Relaxed point defects in HgCd2S3 (Cc)

Each is one defect in a periodic cell, named by the atoms that it adds and removes. Nearby atoms may have rearranged, and its site needn't be the most stable one. Unless it was free, the lattice is the bulk crystal's, which may come from another functional.

P in place of one S atom (Cd16Hg8PS23, charge +1), relaxed in r2SCAN+rVV10:
48
Lattice="5.9931 -6.2182 -6.7756 5.9931 6.2182 -6.7756 8.3714 -6.2182 6.7745" pbc="T T T"
Hg 10.839 -0.923 -10.12
S 9.635 -3.079 -9.32
S 13.232 -1.214 -9.306
S 9.658 1.081 -9.181
Cd 9.829 -3.465 -6.892
Cd 13.202 -0.996 -6.797
Cd 6.025 3.201 -6.806
Hg 9.431 0.924 -6.623
Hg 13.255 -5.299 -6.16
S 8.432 3.315 -6.12
S 15.683 -5.167 -5.861
S 8.275 -5.079 -5.909
S 12.05 -3.085 -5.888
S 11.939 0.989 -5.935
P 7.854 -0.33 -5.23
Cd 4.76 1.15 -3.671
Hg 8.82 -1.823 -3.585
Cd 8.453 3.092 -3.631
S 7.306 0.797 -3.457
Cd 8.358 -5.356 -3.391
Cd 11.981 0.946 -3.426
Cd 15.569 -9.331 -3.291
Cd 15.675 -5.223 -3.291
Cd 12.1 -3.179 -3.306
Cd 4.822 -3.075 -3.341
Hg 11.985 -7.375 -3.204
S 10.768 -5.212 -2.633
S 14.482 -3.127 -2.57
S 3.729 -0.906 -2.617
S 10.744 -9.462 -2.54
S 14.421 -7.251 -2.433
S 7.181 -3.322 -2.43
S 10.928 -1.133 -2.424
Hg 10.504 -5.086 -0.095
Cd 3.56 -0.828 -0.105
Hg 14.181 -11.317 -0.043
Cd 10.733 -9.264 -0.02
Cd 14.196 -7.127 0.104
Cd 7.11 -3.134 0.086
Cd 10.782 -1.087 0.093
S 12.956 -4.982 0.614
S 13.091 -9.254 0.898
S 9.562 -7.233 0.851
S 5.892 -1.075 0.908
S 13.173 -1.005 0.886
S 9.473 -3.037 0.951
Hg 9.665 -7.239 3.426
S 8.375 -5.191 4.216

P in place of one S atom (Cd16Hg8PS23, charge +3), loosely relaxed in r2SCAN+rVV10:
48
Lattice="5.9931 -6.2182 -6.7756 5.9931 6.2182 -6.7756 8.3714 -6.2182 6.7745" pbc="T T T"
Hg 10.789 -0.87 -10.177
S 9.665 -3.088 -9.419
S 13.19 -1.147 -9.346
S 9.6 0.99 -9.033
Cd 9.878 -3.545 -7.021
Cd 16.706 -3.075 -6.775
Cd 13.246 -1.008 -6.841
Cd 6.049 3.202 -6.813
Hg 9.514 0.836 -6.401
Hg 13.25 -5.214 -6.112
S 8.46 3.244 -6.12
S 11.984 1.015 -5.998
S 8.312 -5.085 -5.939
S 12.02 -3.03 -5.91
S 15.682 -5.177 -5.805
P 7.768 -0.263 -5.098
Cd 4.617 1.043 -3.679
Cd 8.509 3.242 -3.635
S 7.29 0.883 -3.462
Cd 12.041 1.138 -3.488
Cd 15.601 -9.335 -3.376
Cd 8.387 -5.337 -3.433
Cd 4.601 -3.171 -3.318
Cd 12.064 -3.111 -3.342
Hg 12.021 -7.312 -3.241
Cd 15.642 -5.239 -3.229
Hg 8.76 -1.778 -3.019
S 10.777 -5.162 -2.655
S 14.429 -3.134 -2.565
S 3.657 -0.971 -2.585
S 10.753 -9.381 -2.524
S 7.049 -3.335 -2.515
S 10.936 -0.971 -2.517
S 14.44 -7.308 -2.413
Hg 14.266 -11.37 -0.108
Hg 10.623 -5.118 -0.124
Cd 3.585 -0.873 -0.069
Cd 14.132 -7.327 0.091
Cd 7.149 -3.091 0.051
Cd 10.797 -1.04 0.069
S 13.106 -5.09 0.598
S 9.594 -7.212 0.827
S 13.183 -1.017 0.845
S 13.073 -9.394 0.934
S 9.537 -3.057 0.853
S 5.942 -1.053 0.889
Hg 9.6 -7.279 3.392
S 8.396 -5.181 4.166

P in place of one S atom (Cd16Hg8PS23, charge +2, atomic moments summing to 0.6 μB), loosely relaxed in r2SCAN+rVV10:
48
Lattice="5.9931 -6.2182 -6.7756 5.9931 6.2182 -6.7756 8.3714 -6.2182 6.7745" pbc="T T T"
Hg 10.81 -0.868 -10.174
S 9.639 -3.056 -9.371
S 13.192 -1.2 -9.322
S 9.607 1.042 -9.094
Cd 9.853 -3.463 -6.957
Cd 13.227 -0.995 -6.814
Cd 6.06 3.211 -6.815
Hg 9.448 0.862 -6.509
Hg 13.275 -5.27 -6.156
S 8.459 3.299 -6.124
S 11.95 0.998 -5.967
S 8.278 -5.028 -5.916
S 12.044 -3.062 -5.91
S 15.694 -5.164 -5.849
P 7.84 -0.329 -5.094
Cd 4.684 1.126 -3.669
Cd 8.489 3.18 -3.646
Cd 12.009 1.05 -3.468
Cd 8.375 -5.389 -3.416
S 7.319 0.84 -3.444
Cd 15.578 -9.333 -3.337
Cd 15.653 -5.223 -3.276
Cd 4.671 -3.104 -3.318
Cd 12.083 -3.15 -3.342
Hg 12.018 -7.336 -3.2
Hg 8.729 -1.853 -3.168
S 10.766 -5.181 -2.642
S 14.451 -3.123 -2.577
S 3.694 -0.903 -2.584
S 10.752 -9.41 -2.533
S 10.915 -1.054 -2.502
S 14.442 -7.274 -2.408
S 7.055 -3.41 -2.439
Hg 14.215 -11.334 -0.078
Hg 10.564 -5.096 -0.108
Cd 3.558 -0.805 -0.07
Cd 10.728 -9.257 -0.013
Cd 14.161 -7.219 0.113
Cd 7.102 -3.1 0.097
Cd 10.785 -1.068 0.059
S 13.047 -5.02 0.619
S 9.578 -7.212 0.846
S 13.17 -1.011 0.847
S 13.081 -9.31 0.929
S 9.491 -3.039 0.895
S 5.902 -1.041 0.911
Hg 9.639 -7.253 3.419
S 8.375 -5.181 4.191

P in place of one S atom (Cd32Hg16PS47, charge -1), relaxed in r2SCAN+rVV10:
96
Lattice="14.3645 0 -0.0011 -2.402 12.4365 6.7753 -2.402 -12.4365 6.7753" pbc="T T T"
S 5.976 -1.065 0.829
S 13.185 -1.038 0.832
S 2.437 0.99 0.859
S 9.589 1.014 0.856
Hg 2.387 5.154 3.139
Cd -1.167 -5.192 3.402
Cd 5.943 -5.188 3.402
Cd 2.399 -3.085 3.372
Cd 9.583 -3.113 3.396
Hg -1.186 -1.052 3.392
Hg 5.974 -1.019 3.384
Cd 9.578 1.041 3.388
Cd 2.364 1.08 3.386
Cd -1.153 3.111 3.392
Cd 5.965 3.155 3.388
Hg 9.597 5.184 3.385
S 11.959 -7.249 4.217
S 8.346 -5.165 4.222
S 1.203 -5.108 4.246
S 4.775 -3.107 4.241
S 1.223 -1.018 4.23
S 8.392 -1.034 4.243
S 4.77 1.069 4.212
S 11.972 1.051 4.218
S 8.365 3.097 4.236
S 12.003 5.184 4.239
S 1.217 7.234 4.233
S 8.359 7.269 4.211
S 4.771 -7.257 4.254
S 11.967 -3.133 4.252
S 1.193 3.11 4.289
S 4.759 5.189 4.26
Hg 4.775 -11.406 6.774
Hg -2.363 -11.344 6.808
Cd 1.21 -9.354 6.758
Cd 8.338 -9.335 6.773
Cd 4.724 -7.217 6.789
Cd 11.934 -7.239 6.775
Hg 8.355 -5.165 6.787
Cd -2.35 -3.116 6.795
Cd 4.767 -3.091 6.772
Cd 1.195 -1.034 6.753
Cd 8.385 -1.024 6.779
Hg -2.385 1.05 6.777
Hg 4.78 1.072 6.763
Cd 1.184 3.113 6.794
Cd 8.39 3.116 6.77
Cd -2.384 5.191 6.772
Cd 4.744 5.197 6.768
Hg 1.182 7.23 6.755
Hg 8.389 7.253 6.77
Cd -2.382 9.331 6.776
Cd 4.783 9.311 6.769
Cd 1.185 11.366 6.761
Cd 8.393 11.392 6.778
Hg 1.072 -5.358 6.88
P -0.074 -7.377 7.508
S 3.6 -9.325 7.631
S 10.708 -9.313 7.634
S 7.139 -7.262 7.602
S 10.754 -5.153 7.63
S 3.577 -5.134 7.616
S 0.025 -3.076 7.617
S 7.154 -3.065 7.63
S 3.58 -1.02 7.605
S 10.777 -1.049 7.613
S 0.019 1.027 7.62
S 7.195 1.047 7.635
S 3.566 3.136 7.65
S 10.77 3.136 7.637
S -0.015 5.165 7.644
S 7.149 5.17 7.589
S 10.793 7.261 7.633
S -0.008 9.326 7.625
S 7.17 9.343 7.633
S 3.584 7.264 7.65
Cd 3.553 -5.215 10.138
Cd -0.021 -3.144 10.137
Cd -0.006 0.998 10.14
Hg 7.163 5.185 10.145
Cd -3.555 -5.185 10.163
Cd 7.19 -3.113 10.162
Hg 3.575 -1.074 10.158
Hg -3.589 -1.034 10.176
Cd 7.173 1.04 10.174
Cd -3.576 3.125 10.184
Cd 3.553 3.113 10.178
Hg -0.074 5.226 10.213
S 2.365 -3.144 11.016
S 9.573 -3.135 11.017
S -1.18 -1.061 11.013
S 5.994 -1.041 11.018
S 2.378 1.028 10.994
S 9.568 1.056 11.011
S -1.183 3.055 10.983
S 5.948 3.094 11.014

P in place of one S atom (Cd32Hg16PS47, atomic moments summing to 0.7 μB), relaxed in r2SCAN+rVV10:
96
Lattice="14.3645 0 -0.0011 -2.402 12.4365 6.7753 -2.402 -12.4365 6.7753" pbc="T T T"
S 13.151 -1.052 0.842
S 5.957 -1.047 0.84
S 2.398 1.046 0.876
S 9.553 1.016 0.868
Hg 2.377 5.217 3.124
Cd -1.169 -5.179 3.403
Cd 5.979 -5.196 3.414
Cd 2.412 -3.079 3.388
Cd 9.583 -3.115 3.392
Hg -1.199 -1.05 3.402
Hg 5.994 -1.02 3.396
Cd 9.561 1.04 3.395
Cd 2.366 1.095 3.421
Cd -1.162 3.102 3.427
Cd 5.957 3.162 3.407
Hg 9.591 5.182 3.4
S 11.958 -7.256 4.199
S 8.37 -5.173 4.242
S 4.792 -3.116 4.244
S 1.213 -1.014 4.239
S 8.396 -1.042 4.249
S 11.948 1.044 4.229
S 4.775 1.067 4.215
S 8.348 3.098 4.234
S 11.986 5.18 4.245
S 8.361 7.267 4.226
S 4.787 -7.263 4.259
S 1.201 -5.11 4.266
S 11.958 -3.138 4.259
S 1.198 3.145 4.291
S 4.736 5.197 4.259
S 1.207 7.238 4.271
Cd 1.234 -9.402 6.688
Cd 11.861 -7.347 6.718
Hg -2.408 -11.381 6.792
Hg 4.762 -11.4 6.775
Cd 8.303 -9.347 6.77
Cd 4.766 -7.224 6.783
Hg 8.39 -5.182 6.793
Cd -2.349 -3.145 6.792
Cd 4.825 -3.064 6.766
Cd 1.206 -1.071 6.764
Cd 8.4 -1.03 6.774
Hg -2.394 1.037 6.782
Hg 4.801 1.069 6.76
Cd 1.197 3.098 6.805
Cd 8.38 3.108 6.76
Cd -2.399 5.187 6.769
Cd 4.757 5.197 6.773
Hg 1.199 7.241 6.816
Hg 8.384 7.257 6.777
Cd 4.782 9.328 6.772
Cd 11.96 9.321 6.778
Cd 1.173 11.397 6.773
Cd 8.365 11.397 6.776
Hg 1.226 -5.396 6.887
P -0.1 -7.34 7.5
S 3.562 -9.287 7.643
S 7.153 -7.262 7.62
S 10.8 -5.213 7.638
S 3.645 -5.127 7.64
S 0.042 -3.153 7.624
S 7.197 -3.084 7.642
S 10.787 -1.08 7.616
S 3.593 -1.024 7.613
S 0.016 1.001 7.625
S 7.205 1.035 7.63
S 10.757 3.123 7.621
S -0.023 5.158 7.642
S 7.153 5.166 7.587
S 10.783 7.251 7.645
S -0.025 9.346 7.636
S 7.159 9.342 7.638
S 10.668 -9.356 7.662
S 3.578 3.132 7.654
S 3.603 7.269 7.667
Cd 0.002 0.99 10.142
Hg 7.152 5.179 10.129
Cd -3.571 -5.189 10.174
Cd 3.565 -5.214 10.169
Cd -0.017 -3.141 10.153
Cd 7.18 -3.115 10.169
Hg 3.591 -1.069 10.163
Hg 10.758 -1.037 10.167
Cd 7.169 1.035 10.158
Cd 3.577 3.11 10.175
Cd 10.763 3.111 10.151
Hg -0.037 5.259 10.193
S 2.366 -3.137 11.023
S 9.563 -3.14 11.022
S -1.197 -1.058 11.024
S 5.993 -1.039 11.023
S 2.375 1.037 11.005
S 9.556 1.051 11.008
S -1.199 3.079 10.959
S 5.958 3.088 11.022

Cu in place of one Cd atom (Cd15CuHg8S24, charge +1), relaxed in r2SCAN+rVV10:
48
Lattice="5.9931 -6.2182 -6.7756 5.9931 6.2182 -6.7756 8.3714 -6.2182 6.7745" pbc="T T T"
Cd 14.34 -3.025 -10.184
Hg 10.752 -1.065 -9.923
S 13.204 -0.92 -9.407
S 9.513 1.058 -9.306
S 9.501 -3.184 -9.246
Cd 13.225 -0.876 -6.908
Hg 13.266 -5.146 -6.841
Cd 6.045 -1.043 -6.804
Cd 6.022 3.15 -6.797
Cd 9.74 -3.066 -6.724
Hg 9.504 1.042 -6.729
S 12.167 -3.001 -6.072
S 15.674 -5.182 -5.966
S 8.404 -1.09 -5.924
S 11.952 1.045 -5.914
S 8.399 3.191 -5.947
S 9.128 -5.173 -5.299
Hg 11.904 -7.331 -3.581
Cd 11.888 -3.066 -3.579
S 10.338 -5.181 -3.52
Cd 15.535 -5.195 -3.448
Cd 11.919 1.025 -3.394
Cd 15.474 -9.243 -3.307
Cu 8.019 -5.189 -3.255
Cd 4.753 -3.094 -3.285
Hg 8.279 -1.14 -3.323
Cd 4.822 1.031 -3.316
S 7.166 -3.268 -2.616
S 10.76 -1.065 -2.555
S 7.231 1.069 -2.62
S 10.746 -9.321 -2.544
S 14.248 -7.184 -2.546
S 14.208 -3.224 -2.543
S 3.545 -0.997 -2.477
Hg 13.796 -11.409 -0.057
Cd 7.236 -3.251 -0.117
Cd 10.773 -9.272 -0.014
Cd 3.764 -1.055 0.049
Cd 10.792 -1.082 -0.029
Hg 10.834 -5.194 0.628
S 6.196 -1.101 0.675
S 13.152 -9.234 0.92
S 9.552 -7.269 0.91
S 13.284 -5.173 0.889
S 9.568 -3.092 0.899
S 13.148 -1.111 0.956
Hg 9.467 -7.372 3.539
S 8.349 -5.167 4.265

Cu in place of one Cd atom (Cd15CuHg8S24, charge +3), relaxed in r2SCAN+rVV10:
48
Lattice="5.9931 -6.2182 -6.7756 5.9931 6.2182 -6.7756 8.3714 -6.2182 6.7745" pbc="T T T"
Cd 14.306 -3.041 -10.141
Hg 10.73 -1.055 -9.993
S 13.216 -0.871 -9.443
S 9.507 -3.158 -9.253
S 9.518 1.045 -9.294
Cd 13.212 -0.863 -6.911
Hg 13.294 -5.125 -6.78
Cd 9.738 -2.936 -6.754
Cd 5.994 -1.026 -6.779
Cd 5.995 3.127 -6.778
Hg 9.478 1.04 -6.735
S 12.148 -2.98 -6.068
S 11.926 1.057 -5.956
S 15.685 -5.177 -5.934
S 8.36 -1.058 -5.885
S 8.362 3.155 -5.9
S 9.23 -5.171 -5.301
Hg 11.981 -7.558 -3.611
S 10.407 -5.199 -3.612
Cd 11.928 -2.961 -3.57
Cd 15.519 -5.192 -3.422
Cd 11.897 1.017 -3.431
Cd 15.475 -9.238 -3.315
Cu 8.12 -5.171 -3.317
Cd 4.742 -3.111 -3.287
Hg 8.268 -1.114 -3.295
Cd 4.815 1.026 -3.271
S 7.196 -3.286 -2.639
S 7.218 1.059 -2.555
S 10.711 -9.363 -2.507
S 14.251 -7.184 -2.523
S 14.213 -3.215 -2.521
S 3.536 -1.019 -2.486
S 10.731 -1.041 -2.531
Hg 13.786 -11.401 -0.148
Cd 7.231 -3.236 -0.105
Cd 10.793 -9.269 0.036
Cd 3.748 -1.183 0.018
Cd 10.797 -1.072 0.004
Hg 10.832 -5.178 0.661
S 6.172 -1.091 0.677
S 13.181 -9.266 0.93
S 9.542 -7.259 0.878
S 13.271 -5.17 0.944
S 9.557 -3.08 0.889
S 13.174 -1.084 0.941
Hg 9.466 -7.386 3.492
S 8.324 -5.176 4.197

Cu in place of one Cd atom (Cd15CuHg8S24, charge +2, atomic moments summing to 0.8 μB), relaxed in r2SCAN+rVV10:
48
Lattice="5.9931 -6.2182 -6.7756 5.9931 6.2182 -6.7756 8.3714 -6.2182 6.7745" pbc="T T T"
Cd 14.311 -3.033 -10.157
Hg 10.727 -1.039 -9.951
S 13.213 -0.889 -9.413
S 9.511 -3.165 -9.252
S 9.509 1.066 -9.286
Cd 13.205 -0.865 -6.892
Hg 13.298 -5.12 -6.826
Cd 9.73 -2.948 -6.751
Hg 9.48 1.048 -6.722
S 12.14 -2.995 -6.066
S 15.672 -5.18 -5.945
S 8.357 -1.061 -5.895
S 11.925 1.056 -5.921
S 8.349 3.171 -5.913
S 9.205 -5.167 -5.305
Hg 11.983 -7.56 -3.627
S 10.387 -5.206 -3.609
Cd 11.906 -2.98 -3.569
Cd 15.529 -5.187 -3.433
Cd 11.905 1.013 -3.404
Cd 15.482 -9.237 -3.308
Cu 8.103 -5.176 -3.289
Cd 4.743 -3.101 -3.287
Hg 8.272 -1.115 -3.304
Cd 4.805 1.026 -3.301
S 7.186 -3.274 -2.622
S 7.207 1.066 -2.589
S 10.707 -9.361 -2.503
S 14.252 -7.18 -2.537
S 14.201 -3.223 -2.531
S 3.532 -1.009 -2.485
S 10.733 -1.048 -2.522
Hg 13.767 -11.408 -0.111
Cd 7.222 -3.242 -0.1
Cd 10.778 -9.266 0.034
Cd 14.373 -7.254 -0.022
Cd 14.352 -3.075 -0.015
Cd 3.741 -1.161 0.02
Cd 10.787 -1.082 0.007
Hg 10.821 -5.194 0.66
S 6.166 -1.08 0.665
S 13.162 -9.25 0.93
S 9.53 -7.267 0.908
S 13.263 -5.172 0.912
S 9.55 -3.09 0.9
S 13.152 -1.093 0.961
Hg 9.449 -7.373 3.531
S 8.337 -5.162 4.235

Cu in place of one Cd atom (Cd31CuHg16S48, charge -1), relaxed in r2SCAN+rVV10:
96
Lattice="14.3645 0 -0.0011 -2.402 12.4365 6.7753 -2.402 -12.4365 6.7753" pbc="T T T"
S 5.97 -1.058 0.847
S 13.169 -1.03 0.853
S 9.582 1.042 0.855
S 2.451 1.041 1.107
Cd -1.197 -5.168 3.389
Cd 5.975 -5.166 3.373
Cd 9.58 -3.083 3.383
Cd 2.388 -3.02 3.4
Hg -1.042 -1.042 3.437
Hg 5.913 -0.912 3.423
Cu 2.372 1.031 3.405
Cd 9.566 1.027 3.387
Cd -1.123 3.065 3.394
Cd 5.908 3.063 3.394
Hg 9.586 5.13 3.401
Hg 2.304 5.05 3.451
S 4.536 1.07 4.121
S 11.998 -7.251 4.246
S 4.799 -7.249 4.233
S 8.373 -5.159 4.218
S 1.201 -5.129 4.21
S 4.785 -3.103 4.226
S 11.968 -3.098 4.234
S 8.352 -1.032 4.237
S 1.336 -0.861 4.184
S 11.959 1.027 4.205
S 1.264 2.889 4.182
S 8.316 3.066 4.239
S 12.006 5.141 4.235
S 4.773 5.176 4.225
S 8.373 7.246 4.214
S 1.204 7.25 4.209
Hg 4.802 1.055 6.614
Cd 1.199 -1.004 6.696
Cd 1.212 3.081 6.694
Hg 4.758 -11.399 6.786
Cd 1.155 -9.383 6.832
Cd 8.4 -9.336 6.779
Cd -2.393 -7.271 6.786
Cd 4.775 -7.25 6.767
Hg 1.173 -5.191 6.777
Hg 8.386 -5.173 6.78
Cd -2.385 -3.106 6.769
Cd 4.777 -3.091 6.752
Cd 8.368 -1.025 6.768
Hg -2.384 1.038 6.75
Cd 8.375 3.096 6.771
Cd -2.388 5.172 6.769
Cd 4.767 5.168 6.751
Hg 1.175 7.273 6.774
Hg 8.391 7.256 6.775
Cd 4.781 9.328 6.766
Cd -2.398 9.35 6.785
Cd 8.387 11.415 6.78
Cd 1.157 11.472 6.829
Hg -2.229 -11.415 6.86
S 3.565 -9.301 7.633
S 10.778 -9.333 7.63
S -0.01 -7.271 7.636
S 7.171 -7.271 7.611
S 3.599 -5.169 7.617
S 10.796 -5.181 7.632
S 0.001 -3.058 7.616
S 7.161 -3.086 7.63
S 3.581 -1.018 7.579
S 10.756 -1.048 7.618
S 0.008 1.041 7.635
S 7.165 1.036 7.628
S 3.576 3.11 7.613
S 10.755 3.121 7.637
S 0.006 5.143 7.594
S 7.162 5.166 7.604
S 3.598 7.25 7.617
S 10.8 7.251 7.628
S 7.17 9.347 7.624
S -0.015 9.36 7.635
Cd 3.57 -5.202 10.148
Hg 3.582 -1.031 10.119
Cd 3.579 3.109 10.14
Cd -3.595 -5.202 10.17
Cd -0.008 -3.098 10.155
Cd 7.182 -3.118 10.163
Hg -3.597 -1.022 10.18
Cd -0.027 1.036 10.165
Cd 7.17 1.029 10.163
Cd -3.595 3.092 10.173
Hg -0.025 5.183 10.16
Hg 7.189 5.182 10.164
S 2.38 -3.126 11.007
S 9.566 -3.138 11.022
S 5.986 -1.046 11.02
S 9.55 1.05 11.046
S 2.368 1.051 10.999
S 5.962 3.094 11.017
S -1.196 -1.035 11.059
S -1.222 3.091 11.058

Cu in place of one Cd atom (Cd31CuHg16S48, atomic moments summing to 0.8 μB), relaxed in r2SCAN+rVV10:
96
Lattice="14.3645 0 -0.0011 -2.402 12.4365 6.7753 -2.402 -12.4365 6.7753" pbc="T T T"
S 5.981 -1.046 0.836
S 13.175 -1.039 0.852
S 9.595 1.041 0.859
S 2.444 1.037 1.064
Cd -1.191 -5.162 3.396
Cd 5.978 -5.152 3.382
Cd 9.585 -3.076 3.389
Cd 2.396 -2.986 3.392
Hg -1.112 -1.019 3.424
Hg 5.94 -0.952 3.396
Cu 2.353 1.042 3.371
Cd 9.556 1.031 3.387
Cd -1.149 3.054 3.393
Cd 5.936 3.054 3.389
Hg 2.359 5.042 3.422
Hg 9.588 5.138 3.4
S 4.549 1.055 4.122
S 4.799 -7.236 4.235
S 1.209 -5.09 4.219
S 8.372 -5.145 4.227
S 4.773 -3.091 4.243
S 11.979 -3.088 4.243
S 8.352 -1.028 4.248
S 1.298 -0.809 4.191
S 11.94 1.036 4.236
S 1.253 2.865 4.202
S 8.324 3.073 4.248
S 12.011 5.131 4.243
S 4.784 5.155 4.241
S 1.209 7.201 4.215
S 8.372 7.239 4.226
S 11.996 -7.233 4.253
Hg 4.78 1.049 6.639
Cd 1.2 -0.989 6.73
Cd 1.208 3.074 6.74
Hg 4.79 -11.392 6.772
Cd 1.185 -9.374 6.813
Cd 8.399 -9.333 6.778
Cd -2.401 -7.255 6.786
Cd 4.786 -7.253 6.767
Hg 1.183 -5.192 6.788
Hg 8.381 -5.174 6.785
Cd -2.388 -3.101 6.781
Cd 4.777 -3.104 6.774
Cd 8.355 -1.027 6.781
Hg 11.951 1.041 6.789
Cd 8.365 3.103 6.782
Cd -2.397 5.173 6.777
Cd 4.769 5.185 6.771
Hg 1.183 7.27 6.786
Hg 8.384 7.261 6.784
Cd -2.4 9.333 6.785
Cd 4.792 9.332 6.764
Cd 8.388 11.412 6.777
Cd 1.18 11.452 6.806
Hg -2.279 -11.407 6.853
S 3.578 -9.307 7.632
S 10.779 -9.322 7.637
S -0.009 -7.282 7.628
S 7.175 -7.272 7.616
S 3.598 -5.184 7.628
S 10.795 -5.175 7.637
S 0.006 -3.061 7.612
S 7.158 -3.094 7.64
S 10.745 -1.054 7.63
S 3.578 -1.028 7.595
S 7.153 1.039 7.626
S 3.577 3.119 7.621
S 0.002 5.148 7.601
S 7.16 5.175 7.617
S 10.796 7.249 7.637
S 3.596 7.267 7.628
S -0.012 9.364 7.636
S 7.172 9.353 7.632
S -0.009 1.041 7.653
S 10.745 3.131 7.651
Hg 3.586 -1.039 10.143
Cd -3.597 -5.214 10.173
Cd 3.574 -5.211 10.158
Cd -0.009 -3.134 10.154
Cd 7.181 -3.127 10.172
Hg -3.61 -1.03 10.191
Cd -0.029 1.029 10.184
Cd 7.168 1.031 10.163
Cd -3.602 3.108 10.186
Cd 3.583 3.119 10.15
Hg -0.021 5.208 10.171
Hg 7.177 5.192 10.175
S 9.569 -3.153 11.027
S 2.376 -3.138 11.007
S -1.194 -1.059 11.046
S 5.991 -1.05 11.021
S 2.371 1.052 10.994
S 9.555 1.052 11.046
S 5.964 3.098 11.021
S -1.217 3.106 11.05

Si in place of one S atom (Cd16Hg8S23Si, charge -2), relaxed in r2SCAN+rVV10:
48
Lattice="5.9931 -6.2182 -6.7756 5.9931 6.2182 -6.7756 8.3714 -6.2182 6.7745" pbc="T T T"
Hg 10.71 -0.997 -10.073
S 9.652 -3.207 -9.393
S 13.193 -1.037 -9.3
S 9.614 1.132 -9.348
Hg 13.178 -5.187 -6.767
Cd 9.679 -3.107 -6.807
Cd 16.686 -3.137 -6.798
Cd 13.134 -0.993 -6.764
Cd 6.057 3.095 -6.759
Hg 6.017 -5.131 -6.7
Hg 9.502 0.806 -6.608
Si 8.302 -1.202 -6.099
S 8.446 -5.202 -5.936
S 15.594 -5.214 -5.897
S 12.065 -3.105 -5.876
S 12.06 1.091 -5.873
S 8.435 3.15 -5.947
Hg 8.362 -1.065 -3.711
Cd 4.855 -3.093 -3.453
Cd 4.889 0.993 -3.49
Hg 11.868 -7.256 -3.406
Cd 8.326 -5.155 -3.403
Cd 15.6 -5.203 -3.356
Cd 11.977 0.994 -3.362
Cd 8.331 3.096 -3.427
Cd 15.6 -9.299 -3.33
Cd 11.954 -3.057 -3.346
S 10.734 -9.369 -2.555
S 14.297 -7.247 -2.643
S 10.736 -5.141 -2.56
S 3.635 -1.027 -2.6
S 7.172 -3.134 -2.463
S 14.373 -3.136 -2.533
S 10.792 -1.024 -2.454
S 7.213 1.032 -2.511
Cd 14.337 -7.234 -0.062
Cd 3.566 -1.034 -0.063
Hg 10.68 -5.125 0.019
Cd 7.196 -3.083 0.033
Cd 10.862 -1.019 0.041
S 13.068 -9.307 0.789
S 9.559 -7.264 0.83
S 13.111 -5.151 0.762
S 5.947 -1.036 0.811
S 9.577 -3.025 0.897
S 13.243 -1.055 0.875
Hg 9.558 -7.252 3.409
S 8.394 -5.15 4.253

Si in place of one S atom (Cd16Hg8S23Si), loosely relaxed in r2SCAN+rVV10:
48
Lattice="5.9931 -6.2182 -6.7756 5.9931 6.2182 -6.7756 8.3714 -6.2182 6.7745" pbc="T T T"
Hg 10.771 -0.997 -10.111
S 13.214 -1.246 -9.315
S 9.698 1.092 -9.21
S 9.629 -3.09 -9.125
Cd 16.687 -3.106 -6.815
Cd 13.227 -1.027 -6.804
Cd 6.03 3.171 -6.779
Cd 9.578 -3.046 -6.581
Hg 9.554 0.853 -6.586
Hg 13.183 -5.274 -6.181
S 8.439 3.32 -6.123
S 15.629 -5.197 -5.851
S 8.319 -5.107 -5.891
S 12.031 -3.08 -5.892
S 12.064 1.025 -5.95
Si 7.775 -0.239 -5.367
Hg 8.945 -1.936 -4.015
Cd 8.43 3.037 -3.637
Cd 4.819 1.164 -3.533
Cd 8.291 -5.346 -3.355
Cd 4.871 -3.081 -3.377
S 7.367 0.707 -3.398
Cd 12.011 0.922 -3.433
Cd 15.702 -5.237 -3.27
Cd 12.108 -3.141 -3.306
Cd 15.61 -9.321 -3.243
Hg 11.926 -7.368 -3.239
S 10.741 -9.483 -2.563
S 10.747 -5.188 -2.634
S 14.49 -3.14 -2.552
S 3.728 -0.934 -2.632
S 14.37 -7.248 -2.466
S 7.232 -3.219 -2.486
S 10.878 -1.116 -2.457
Hg 10.523 -5.051 -0.089
Cd 3.557 -0.828 -0.126
Hg 14.263 -11.364 0.015
Cd 7.172 -3.09 0.008
Cd 10.766 -1.078 0.045
Cd 14.135 -7.168 0.083
S 12.931 -4.967 0.73
S 9.596 -7.244 0.831
S 13.047 -9.311 0.86
S 5.891 -1.095 0.885
S 13.148 -1.033 0.89
S 9.493 -3.017 0.992
Hg 9.658 -7.242 3.408
S 8.397 -5.19 4.241

Si in place of one S atom (Cd16Hg8S23Si, charge +2), relaxed in r2SCAN+rVV10:
48
Lattice="5.9931 -6.2182 -6.7756 5.9931 6.2182 -6.7756 8.3714 -6.2182 6.7745" pbc="T T T"
Hg 10.762 -1.161 -10.211
Cd 14.521 -2.803 -9.762
S 9.641 -3.26 -9.293
S 13.101 -0.907 -9.152
S 9.681 0.939 -9.212
Cd 9.424 -3.191 -6.766
Cd 16.834 -3.163 -6.69
Cd 6.501 -1.441 -6.656
Hg 9.464 0.764 -6.665
Cd 13.168 -1.052 -6.629
Hg 13.054 -5.267 -6.162
S 11.866 -3.119 -5.974
S 11.935 1.028 -5.961
S 8.339 -5.322 -5.933
S 15.539 -5.21 -5.906
S 5.564 0.958 -5.936
S 7.901 3.591 -5.597
Si 7.587 1.461 -5.289
Hg 8.541 -1.638 -4.593
Cd 8.351 -5.164 -3.401
Cd 11.973 -3.063 -3.393
Cd 11.929 0.87 -3.441
Cd 15.708 -5.285 -3.346
Cd 4.941 -3.254 -3.279
Cd 4.959 0.953 -3.307
S 7.563 0.982 -3.184
Hg 12.197 -7.397 -3.089
S 10.538 -1.118 -2.776
S 10.854 -5.255 -2.671
S 14.413 -3.179 -2.697
S 7.332 -3.008 -2.585
S 3.74 -1.115 -2.531
S 10.898 -9.451 -2.445
S 14.625 -7.379 -2.396
Hg 10.294 -5.254 -0.273
Cd 14.08 -2.839 -0.279
Cd 10.489 -1.053 -0.264
Cd 7.195 -3.172 -0.085
Hg 14.268 -11.487 0.046
Cd 3.684 -1.069 -0.013
S 9.582 -3.153 0.842
S 12.831 -1.014 0.803
S 9.611 -7.327 0.897
S 13.21 -9.355 0.953
S 5.984 -1.229 1.001
Cd 9.628 -3.273 3.368
Hg 9.681 -7.212 3.504
S 8.318 -5.242 4.245
